Relaxed structures from a DFT study of these cases:
- MoF6 adsorbed on W(110), with half a layer of O in threefold hollows (2×1)
- the reaction MoF6 → MoF5* + F* on W(110), with half a layer of O in threefold hollows (2×1)

They can include metastable forms and reference structures, such as a clean host or a free molecule. Learned potentials proposed many of the starting structures, and made any amorphous part.

A slab (F6MoO8W64), relaxed in r2SCAN+rVV10 with the first 32 atoms held:
79
Lattice="10.9511 0 0 -3.6504 10.3248 0 0 0 25" pbc="T T F"
W 0.913 1.291 6
W 3.65 1.291 6
W 6.388 1.291 6
W 9.126 1.291 6
W 0 3.872 6
W 2.738 3.872 6
W 5.476 3.872 6
W 8.213 3.872 6
W -0.913 6.453 6
W 1.825 6.453 6
W 4.563 6.453 6
W 7.301 6.453 6
W -1.825 9.034 6
W 0.913 9.034 6
W 3.65 9.034 6
W 6.388 9.034 6
W 0 0 8.235
W 2.738 0 8.235
W 5.476 0 8.235
W 8.213 0 8.235
W -0.913 2.581 8.235
W 1.825 2.581 8.235
W 4.563 2.581 8.235
W 7.301 2.581 8.235
W -1.825 5.162 8.235
W 0.913 5.162 8.235
W 3.65 5.162 8.235
W 6.388 5.162 8.235
W -2.738 7.744 8.235
W 0 7.744 8.235
W 2.738 7.744 8.235
W 5.476 7.744 8.235
W 3.636 1.308 10.446
W 0.899 1.302 10.495
W 6.383 1.297 10.498
W 9.107 1.302 10.453
W -0.035 3.893 10.496
W 2.709 3.871 10.454
W 5.473 3.866 10.469
W 8.186 3.895 10.491
W -0.933 6.472 10.518
W 1.806 6.466 10.466
W 4.56 6.457 10.479
W 7.301 6.45 10.488
W 6.385 9.039 10.475
W -1.831 9.053 10.496
W 0.91 9.051 10.455
W 3.639 9.051 10.486
W 5.398 0.041 12.649
W 4.47 2.664 12.648
W 9.945 2.669 12.644
W 3.589 5.162 12.571
W 5.466 7.726 12.603
W 2.766 0.006 12.693
W 10.879 0.106 12.665
W 7.312 2.547 12.708
W 1.826 2.56 12.709
W 0.897 5.159 12.725
W -0.02 7.777 12.667
W 2.649 7.781 12.705
W 4.593 10.308 12.699
W 6.322 5.155 12.756
W 9.033 5.21 12.797
W 8.093 7.805 12.756
O 6.815 0.883 13.835
O 4.171 8.629 13.836
O -1.317 8.75 13.849
O 1.336 0.911 13.858
O 5.891 3.402 13.858
O 0.437 3.473 13.869
O 2.394 6.067 13.867
O -0.407 6.182 13.868
F 6.071 5.758 14.814
F 8.513 5.062 14.871
F 7.71 7.552 14.864
Mo 7.45 6.119 16.222
F 6.891 4.557 16.976
F -1.958 6.71 16.982
F 6.384 7.139 17.345

A slab (F6MoO8W64), relaxed in r2SCAN+rVV10 with the first 32 atoms held:
79
Lattice="10.9511 0 0 -3.6504 10.3248 0 0 0 25" pbc="T T F"
W 0.913 1.291 6
W 3.65 1.291 6
W 6.388 1.291 6
W 9.126 1.291 6
W 0 3.872 6
W 2.738 3.872 6
W 5.476 3.872 6
W 8.213 3.872 6
W -0.913 6.453 6
W 1.825 6.453 6
W 4.563 6.453 6
W 7.301 6.453 6
W -1.825 9.034 6
W 0.913 9.034 6
W 3.65 9.034 6
W 6.388 9.034 6
W 0 0 8.235
W 2.738 0 8.235
W 5.476 0 8.235
W 8.213 0 8.235
W -0.913 2.581 8.235
W 1.825 2.581 8.235
W 4.563 2.581 8.235
W 7.301 2.581 8.235
W -1.825 5.162 8.235
W 0.913 5.162 8.235
W 3.65 5.162 8.235
W 6.388 5.162 8.235
W -2.738 7.744 8.235
W 0 7.744 8.235
W 2.738 7.744 8.235
W 5.476 7.744 8.235
W 3.636 1.308 10.445
W 0.899 1.302 10.495
W 6.383 1.297 10.498
W 9.107 1.302 10.453
W -0.035 3.893 10.496
W 2.709 3.871 10.454
W 5.472 3.866 10.468
W 8.187 3.895 10.491
W -0.933 6.472 10.518
W 1.806 6.466 10.467
W 4.56 6.457 10.479
W 7.301 6.45 10.488
W 6.385 9.039 10.475
W -1.831 9.053 10.496
W 0.91 9.051 10.455
W 3.639 9.051 10.486
W 5.398 0.041 12.649
W 4.47 2.664 12.648
W 9.945 2.668 12.645
W 3.588 5.162 12.571
W 5.466 7.726 12.603
W 2.766 0.006 12.692
W 10.879 0.106 12.665
W 7.312 2.547 12.708
W 1.827 2.56 12.709
W 0.897 5.159 12.725
W -0.02 7.777 12.667
W 2.649 7.781 12.705
W 4.593 10.308 12.699
W 6.322 5.155 12.755
W 9.032 5.209 12.796
W 8.093 7.805 12.759
O 6.815 0.883 13.835
O 4.171 8.628 13.836
O -1.316 8.752 13.85
O 1.336 0.911 13.857
O 5.891 3.402 13.857
O 0.437 3.473 13.869
O 2.394 6.066 13.867
O -0.407 6.182 13.868
F 6.069 5.754 14.814
F 8.514 5.061 14.87
F 7.725 7.541 14.866
Mo 7.446 6.111 16.222
F 6.904 4.542 16.979
F -1.971 6.697 17.005
F 6.362 7.129 17.328

A slab (F6MoO8W64), relaxed in r2SCAN+rVV10 with the first 32 atoms held:
79
Lattice="10.9511 0 0 -3.6504 10.3248 0 0 0 25" pbc="T T F"
W 0.913 1.291 6
W 3.65 1.291 6
W 6.388 1.291 6
W 9.126 1.291 6
W 0 3.872 6
W 2.738 3.872 6
W 5.476 3.872 6
W 8.213 3.872 6
W -0.913 6.453 6
W 1.825 6.453 6
W 4.563 6.453 6
W 7.301 6.453 6
W -1.825 9.034 6
W 0.913 9.034 6
W 3.65 9.034 6
W 6.388 9.034 6
W 0 0 8.235
W 2.738 0 8.235
W 5.476 0 8.235
W 8.213 0 8.235
W -0.913 2.581 8.235
W 1.825 2.581 8.235
W 4.563 2.581 8.235
W 7.301 2.581 8.235
W -1.825 5.162 8.235
W 0.913 5.162 8.235
W 3.65 5.162 8.235
W 6.388 5.162 8.235
W -2.738 7.744 8.235
W 0 7.744 8.235
W 2.738 7.744 8.235
W 5.476 7.744 8.235
W 9.107 1.32 10.439
W 2.722 3.871 10.447
W 0.907 1.304 10.495
W 3.636 1.289 10.455
W 6.374 1.306 10.493
W -0.01 3.882 10.488
W 5.459 3.883 10.503
W 8.182 3.897 10.467
W -0.92 6.465 10.491
W 1.822 6.47 10.46
W 4.553 6.463 10.516
W 7.277 6.466 10.462
W -1.833 9.042 10.51
W 0.92 9.028 10.47
W 3.647 9.045 10.501
W 6.381 9.061 10.475
W 9.936 2.636 12.65
W 3.474 5.135 12.612
W 8.202 0.042 12.662
W 5.378 0.051 12.657
W 10.829 0.155 12.674
W 1.829 2.513 12.693
W 4.473 2.615 12.665
W 7.302 2.603 12.717
W 0.897 5.097 12.688
W 8.987 5.292 12.663
W 0.036 7.703 12.699
W 5.473 7.753 12.695
W 8.164 7.784 12.669
W -0.882 10.284 12.709
W 6.379 5.19 12.77
W 2.678 7.749 12.795
O 6.796 0.944 13.828
O 0.401 3.458 13.831
O -0.47 6.03 13.843
O -1.344 8.627 13.844
O 4.202 8.817 13.84
O 1.377 0.9 13.866
O 5.848 3.493 13.862
F 7.029 8.772 14.148
O 5.485 6.321 14.259
F 3.616 4.786 14.693
F 2.826 7.121 14.855
Mo 4.398 6.269 15.845
F 4.888 7.899 16.478
F 5.698 5.261 16.69
F 3.179 5.588 17.05

A slab (F6MoO8W64), relaxed in r2SCAN+rVV10 with the first 32 atoms held:
79
Lattice="10.9511 0 0 -3.6504 10.3248 0 0 0 25" pbc="T T F"
W 0.913 1.291 6
W 3.65 1.291 6
W 6.388 1.291 6
W 9.126 1.291 6
W 0 3.872 6
W 2.738 3.872 6
W 5.476 3.872 6
W 8.213 3.872 6
W -0.913 6.453 6
W 1.825 6.453 6
W 4.563 6.453 6
W 7.301 6.453 6
W -1.825 9.034 6
W 0.913 9.034 6
W 3.65 9.034 6
W 6.388 9.034 6
W 0 0 8.235
W 2.738 0 8.235
W 5.476 0 8.235
W 8.213 0 8.235
W -0.913 2.581 8.235
W 1.825 2.581 8.235
W 4.563 2.581 8.235
W 7.301 2.581 8.235
W -1.825 5.162 8.235
W 0.913 5.162 8.235
W 3.65 5.162 8.235
W 6.388 5.162 8.235
W -2.738 7.744 8.235
W 0 7.744 8.235
W 2.738 7.744 8.235
W 5.476 7.744 8.235
W 9.108 1.319 10.445
W 6.378 9.059 10.441
W 0.907 1.297 10.492
W 3.637 1.29 10.456
W 6.377 1.303 10.496
W -0.01 3.879 10.493
W 2.722 3.877 10.464
W 5.45 3.896 10.51
W 8.185 3.891 10.458
W -0.919 6.46 10.494
W 1.827 6.462 10.486
W 4.548 6.471 10.521
W 7.28 6.468 10.455
W -1.829 9.04 10.496
W 0.91 9.032 10.466
W 3.643 9.048 10.499
W 10.863 0.088 12.643
W 5.393 0.038 12.664
W 8.239 0.008 12.683
W 1.824 2.519 12.701
W 4.461 2.618 12.652
W 7.3 2.572 12.712
W 9.923 2.659 12.653
W 0.892 5.098 12.696
W 6.389 5.151 12.722
W 8.993 5.249 12.659
W 0.009 7.696 12.714
W 5.504 7.769 12.676
W 8.115 7.83 12.655
W -0.88 10.282 12.717
W 3.497 5.111 12.757
W 2.62 7.773 12.763
O 1.334 0.883 13.845
O 6.807 0.92 13.832
O 0.413 3.458 13.841
O 5.876 3.493 13.846
O -0.497 6.041 13.842
O -1.4 8.636 13.848
O 4.198 8.766 13.842
O 5.001 6.179 13.925
F 3.387 4.721 14.78
F 2.72 7.071 14.789
Mo 4.329 6.385 15.864
F 5.983 7.264 15.889
F 5.362 4.971 16.43
F 3.963 7.939 16.779
F 3.136 5.66 17.061

A slab (F6MoO8W64), relaxed in r2SCAN+rVV10 with the first 32 atoms held:
79
Lattice="10.9511 0 0 -3.6504 10.3248 0 0 0 25" pbc="T T F"
W 0.913 1.291 6
W 3.65 1.291 6
W 6.388 1.291 6
W 9.126 1.291 6
W 0 3.872 6
W 2.738 3.872 6
W 5.476 3.872 6
W 8.213 3.872 6
W -0.913 6.453 6
W 1.825 6.453 6
W 4.563 6.453 6
W 7.301 6.453 6
W -1.825 9.034 6
W 0.913 9.034 6
W 3.65 9.034 6
W 6.388 9.034 6
W 0 0 8.235
W 2.738 0 8.235
W 5.476 0 8.235
W 8.213 0 8.235
W -0.913 2.581 8.235
W 1.825 2.581 8.235
W 4.563 2.581 8.235
W 7.301 2.581 8.235
W -1.825 5.162 8.235
W 0.913 5.162 8.235
W 3.65 5.162 8.235
W 6.388 5.162 8.235
W -2.738 7.744 8.235
W 0 7.744 8.235
W 2.738 7.744 8.235
W 5.476 7.744 8.235
W 7.286 6.474 10.448
W 0.906 1.298 10.494
W 3.637 1.302 10.471
W 6.364 1.31 10.505
W 9.104 1.301 10.453
W -0.003 3.879 10.491
W 2.739 3.88 10.486
W 5.456 3.892 10.516
W 8.194 3.883 10.45
W -0.916 6.461 10.494
W 1.821 6.455 10.466
W 4.558 6.47 10.499
W -1.833 9.043 10.495
W 0.895 9.04 10.454
W 3.64 9.046 10.496
W 6.371 9.058 10.451
W 9.917 2.654 12.649
W 9.021 5.245 12.645
W 8.119 7.826 12.649
W 5.372 0.061 12.658
W 10.84 0.076 12.656
W 1.805 2.532 12.695
W 7.311 2.555 12.701
W 0.908 5.127 12.702
W 6.41 5.147 12.692
W 0.023 7.709 12.715
W 5.494 7.726 12.697
W 2.646 7.814 12.654
W -0.906 10.28 12.708
W 4.569 10.3 12.714
W 4.445 2.599 12.776
W 3.534 5.213 12.756
O 1.33 0.888 13.843
O 0.402 3.479 13.824
O 5.986 3.544 13.846
O -0.498 6.058 13.843
O -1.407 8.635 13.847
O 4.064 8.648 13.844
O 6.792 0.904 13.852
O 5.071 6.13 13.851
F 3.957 2.448 14.88
F 3.051 4.913 14.858
F 1.792 3.012 16.122
F 5.147 4.378 16.298
Mo 3.469 3.679 16.418
F 3.921 2.421 17.684
F 2.897 4.879 17.693

A slab (F6MoO8W64), relaxed in r2SCAN+rVV10 with the first 32 atoms held:
79
Lattice="10.9511 0 0 -3.6504 10.3248 0 0 0 25" pbc="T T F"
W 0.913 1.291 6
W 3.65 1.291 6
W 6.388 1.291 6
W 9.126 1.291 6
W 0 3.872 6
W 2.738 3.872 6
W 5.476 3.872 6
W 8.213 3.872 6
W -0.913 6.453 6
W 1.825 6.453 6
W 4.563 6.453 6
W 7.301 6.453 6
W -1.825 9.034 6
W 0.913 9.034 6
W 3.65 9.034 6
W 6.388 9.034 6
W 0 0 8.235
W 2.738 0 8.235
W 5.476 0 8.235
W 8.213 0 8.235
W -0.913 2.581 8.235
W 1.825 2.581 8.235
W 4.563 2.581 8.235
W 7.301 2.581 8.235
W -1.825 5.162 8.235
W 0.913 5.162 8.235
W 3.65 5.162 8.235
W 6.388 5.162 8.235
W -2.738 7.744 8.235
W 0 7.744 8.235
W 2.738 7.744 8.235
W 5.476 7.744 8.235
W 1.812 6.476 10.446
W 0.898 9.065 10.441
W 0.889 1.314 10.506
W 3.622 1.311 10.458
W 6.379 1.299 10.493
W 9.111 1.297 10.463
W -0.014 3.892 10.52
W 2.714 3.887 10.46
W 5.469 3.879 10.497
W 8.214 3.88 10.488
W 7.3 6.448 10.469
W -0.92 6.466 10.497
W 4.558 6.458 10.495
W -1.837 9.047 10.493
W 3.645 9.041 10.491
W 6.374 9.032 10.453
W 10.851 0.03 12.647
W 2.65 7.83 12.642
W 5.363 0.083 12.652
W 7.279 2.52 12.7
W 9.893 2.547 12.736
W 1.815 2.568 12.731
W 4.429 2.666 12.661
W 6.401 5.113 12.719
W 0.931 5.171 12.696
W 3.546 5.248 12.655
W 5.506 7.7 12.714
W 0.029 7.762 12.67
W 8.129 7.785 12.66
W -0.911 10.321 12.706
W 4.564 10.263 12.697
W 9.014 5.175 12.794
O 1.304 0.896 13.843
O 6.807 0.877 13.842
O 5.888 3.457 13.846
O 4.986 6.051 13.847
O -0.397 6.216 13.807
O 4.074 8.627 13.845
O -1.404 8.667 13.824
O 0.443 3.569 13.939
F 9.735 2.058 14.77
F 9.114 4.562 14.831
F 0.455 5.111 15.928
Mo -0.449 3.519 16.033
F 0.86 2.257 16.243
F 8.874 3.06 16.747
F -0.133 3.819 17.832

A slab (F6MoO8W64, net moment 1.2 μB), relaxed in r2SCAN+rVV10 with the first 32 atoms held:
79
Lattice="10.9511 0 0 -3.6504 10.3248 0 0 0 25" pbc="T T F"
W 0.913 1.291 6
W 3.65 1.291 6
W 6.388 1.291 6
W 9.126 1.291 6
W 0 3.872 6
W 2.738 3.872 6
W 5.476 3.872 6
W 8.213 3.872 6
W -0.913 6.453 6
W 1.825 6.453 6
W 4.563 6.453 6
W 7.301 6.453 6
W -1.825 9.034 6
W 0.913 9.034 6
W 3.65 9.034 6
W 6.388 9.034 6
W 0 0 8.235
W 2.738 0 8.235
W 5.476 0 8.235
W 8.213 0 8.235
W -0.913 2.581 8.235
W 1.825 2.581 8.235
W 4.563 2.581 8.235
W 7.301 2.581 8.235
W -1.825 5.162 8.235
W 0.913 5.162 8.235
W 3.65 5.162 8.235
W 6.388 5.162 8.235
W -2.738 7.744 8.235
W 0 7.744 8.235
W 2.738 7.744 8.235
W 5.476 7.744 8.235
W 8.195 3.884 10.45
W 7.287 6.475 10.447
W 0.907 1.298 10.494
W 3.637 1.303 10.473
W 6.362 1.312 10.505
W 9.103 1.3 10.452
W -0.001 3.878 10.491
W 2.741 3.878 10.488
W 5.456 3.894 10.516
W -0.914 6.46 10.494
W 1.823 6.453 10.466
W 4.56 6.47 10.498
W -1.832 9.042 10.495
W 0.894 9.039 10.453
W 3.64 9.046 10.495
W 6.371 9.057 10.45
W 9.915 2.65 12.647
W 9.022 5.247 12.643
W 8.12 7.824 12.648
W 5.372 0.057 12.655
W 10.839 0.075 12.656
W 1.806 2.529 12.698
W 7.31 2.556 12.701
W 0.912 5.126 12.704
W 6.411 5.149 12.69
W 0.025 7.708 12.714
W 5.494 7.727 12.696
W 2.648 7.817 12.651
W -0.905 10.278 12.708
W 4.568 10.302 12.713
W 4.446 2.597 12.791
W 3.54 5.206 12.76
O 1.327 0.885 13.842
O 6.79 0.904 13.85
O 0.394 3.477 13.817
O 5.994 3.552 13.848
O -0.496 6.058 13.841
O 5.069 6.13 13.849
O -1.407 8.634 13.846
O 4.064 8.649 13.842
F 2.97 4.991 14.825
F 3.987 2.429 14.863
F 1.791 3.014 16.051
F 5.097 4.472 16.23
Mo 3.448 3.711 16.405
F 3.941 2.47 17.674
F 2.832 4.885 17.688

A slab (F6MoO8W64), relaxed in r2SCAN+rVV10 with the first 32 atoms held:
79
Lattice="10.9511 0 0 -3.6504 10.3248 0 0 0 25" pbc="T T F"
W 0.913 1.291 6
W 3.65 1.291 6
W 6.388 1.291 6
W 9.126 1.291 6
W 0 3.872 6
W 2.738 3.872 6
W 5.476 3.872 6
W 8.213 3.872 6
W -0.913 6.453 6
W 1.825 6.453 6
W 4.563 6.453 6
W 7.301 6.453 6
W -1.825 9.034 6
W 0.913 9.034 6
W 3.65 9.034 6
W 6.388 9.034 6
W 0 0 8.235
W 2.738 0 8.235
W 5.476 0 8.235
W 8.213 0 8.235
W -0.913 2.581 8.235
W 1.825 2.581 8.235
W 4.563 2.581 8.235
W 7.301 2.581 8.235
W -1.825 5.162 8.235
W 0.913 5.162 8.235
W 3.65 5.162 8.235
W 6.388 5.162 8.235
W -2.738 7.744 8.235
W 0 7.744 8.235
W 2.738 7.744 8.235
W 5.476 7.744 8.235
W 3.632 1.303 10.449
W 9.106 1.302 10.448
W 0.897 1.304 10.497
W 6.383 1.299 10.499
W -0.033 3.894 10.495
W 2.708 3.869 10.454
W 5.471 3.869 10.466
W 8.19 3.901 10.495
W 7.303 6.448 10.476
W -0.924 6.472 10.508
W 1.809 6.466 10.467
W 4.56 6.458 10.489
W 3.641 9.049 10.487
W 6.383 9.042 10.479
W -1.828 9.053 10.501
W 0.913 9.054 10.457
W 4.466 2.657 12.639
W 9.951 2.654 12.644
W 3.573 5.164 12.57
W 5.488 7.757 12.608
W 5.389 0.034 12.651
W 10.881 0.145 12.657
W 7.308 2.535 12.701
W 1.838 2.556 12.711
W 0.889 5.154 12.724
W -0.021 7.782 12.663
W 2.672 7.779 12.706
W 8.127 7.769 12.725
W -0.897 10.311 12.711
W 4.595 10.311 12.701
W 6.321 5.115 12.772
W 8.979 5.277 12.856
O 6.816 0.877 13.827
O 4.153 8.652 13.828
O 1.331 0.911 13.866
O 5.889 3.364 13.868
O 0.437 3.464 13.855
O 2.384 6.074 13.863
O -0.354 6.211 13.867
O -1.369 8.708 13.868
F 7.061 7.831 14.535
F 5.578 5.81 14.64
F 8.998 4.552 14.777
Mo 7.489 5.897 15.404
F -1.979 6.699 16.098
F 7.131 4.327 16.253
F 6.506 6.819 16.691

A slab (F6MoO8W64, net moment 0.8 μB), relaxed in r2SCAN+rVV10 with the first 32 atoms held:
79
Lattice="10.9511 0 0 -3.6504 10.3248 0 0 0 25" pbc="T T F"
W 0.913 1.291 6
W 3.65 1.291 6
W 6.388 1.291 6
W 9.126 1.291 6
W 0 3.872 6
W 2.738 3.872 6
W 5.476 3.872 6
W 8.213 3.872 6
W -0.913 6.453 6
W 1.825 6.453 6
W 4.563 6.453 6
W 7.301 6.453 6
W -1.825 9.034 6
W 0.913 9.034 6
W 3.65 9.034 6
W 6.388 9.034 6
W 0 0 8.235
W 2.738 0 8.235
W 5.476 0 8.235
W 8.213 0 8.235
W -0.913 2.581 8.235
W 1.825 2.581 8.235
W 4.563 2.581 8.235
W 7.301 2.581 8.235
W -1.825 5.162 8.235
W 0.913 5.162 8.235
W 3.65 5.162 8.235
W 6.388 5.162 8.235
W -2.738 7.744 8.235
W 0 7.744 8.235
W 2.738 7.744 8.235
W 5.476 7.744 8.235
W 3.634 1.305 10.447
W 0.896 1.303 10.498
W 6.384 1.298 10.499
W 9.106 1.301 10.452
W -0.035 3.893 10.496
W 2.708 3.869 10.452
W 5.474 3.87 10.468
W 8.19 3.902 10.494
W 7.304 6.45 10.479
W -0.929 6.473 10.51
W 1.808 6.466 10.465
W 4.56 6.458 10.484
W 6.387 9.041 10.48
W -1.829 9.053 10.5
W 0.913 9.054 10.454
W 3.641 9.051 10.486
W 5.393 0.039 12.648
W 4.468 2.666 12.643
W 9.948 2.652 12.645
W 3.574 5.162 12.562
W 5.466 7.736 12.599
W 10.88 0.132 12.663
W 7.302 2.542 12.701
W 1.838 2.554 12.708
W 0.883 5.152 12.724
W -0.018 7.782 12.658
W 2.655 7.777 12.704
W -0.89 10.319 12.704
W 4.594 10.308 12.701
W 6.333 5.138 12.773
W 8.977 5.248 12.842
W 8.113 7.781 12.757
O 6.814 0.883 13.828
O 4.154 8.642 13.823
O 1.333 0.909 13.863
O 5.884 3.39 13.868
O 0.442 3.461 13.852
O 2.381 6.07 13.857
O -0.369 6.217 13.86
O -1.341 8.724 13.861
F 5.72 5.886 14.646
F 7.356 7.784 14.703
F 9.037 4.492 14.761
Mo 7.604 5.864 15.527
F 7.148 4.272 16.295
F -1.808 6.485 16.278
F 6.606 6.763 16.818

A slab (O8W64), relaxed in r2SCAN+rVV10 with the first 32 atoms held:
72
Lattice="10.9511 0 0 -3.6504 10.3248 0 0 0 25" pbc="T T F"
W 0.913 1.291 6
W 3.65 1.291 6
W 6.388 1.291 6
W 9.126 1.291 6
W 0 3.872 6
W 2.738 3.872 6
W 5.476 3.872 6
W 8.213 3.872 6
W -0.913 6.453 6
W 1.825 6.453 6
W 4.563 6.453 6
W 7.301 6.453 6
W -1.825 9.034 6
W 0.913 9.034 6
W 3.65 9.034 6
W 6.388 9.034 6
W 0 0 8.235
W 2.738 0 8.235
W 5.476 0 8.235
W 8.213 0 8.235
W -0.913 2.581 8.235
W 1.825 2.581 8.235
W 4.563 2.581 8.235
W 7.301 2.581 8.235
W -1.825 5.162 8.235
W 0.913 5.162 8.235
W 3.65 5.162 8.235
W 6.388 5.162 8.235
W -2.738 7.744 8.235
W 0 7.744 8.235
W 2.738 7.744 8.235
W 5.476 7.744 8.235
W 0.898 1.297 10.5
W 3.637 1.299 10.464
W 6.38 1.301 10.506
W 9.103 1.308 10.462
W -0.017 3.879 10.49
W 2.718 3.87 10.464
W 5.475 3.875 10.48
W 8.195 3.888 10.467
W -0.923 6.46 10.497
W 1.809 6.464 10.478
W 4.548 6.468 10.488
W 7.283 6.465 10.45
W -1.835 9.048 10.498
W 0.902 9.042 10.467
W 6.366 9.048 10.476
W 3.627 9.057 10.492
W 3.604 5.177 12.604
W 5.484 7.716 12.639
W 5.384 0.044 12.669
W 10.856 0.114 12.674
W 1.838 2.553 12.716
W 7.32 2.571 12.721
W 4.476 2.674 12.671
W 9.944 2.68 12.653
W 0.911 5.149 12.731
W 6.358 5.173 12.692
W 9.034 5.272 12.657
W -0.041 7.763 12.687
W 2.649 7.787 12.726
W 8.1 7.82 12.676
W -0.899 10.313 12.722
W 4.572 10.316 12.711
O 1.334 0.909 13.871
O 6.793 0.909 13.852
O 0.445 3.473 13.867
O 5.897 3.535 13.863
O -0.483 6.114 13.855
O 2.395 6.081 13.894
O 4.167 8.644 13.855
O -1.437 8.674 13.863
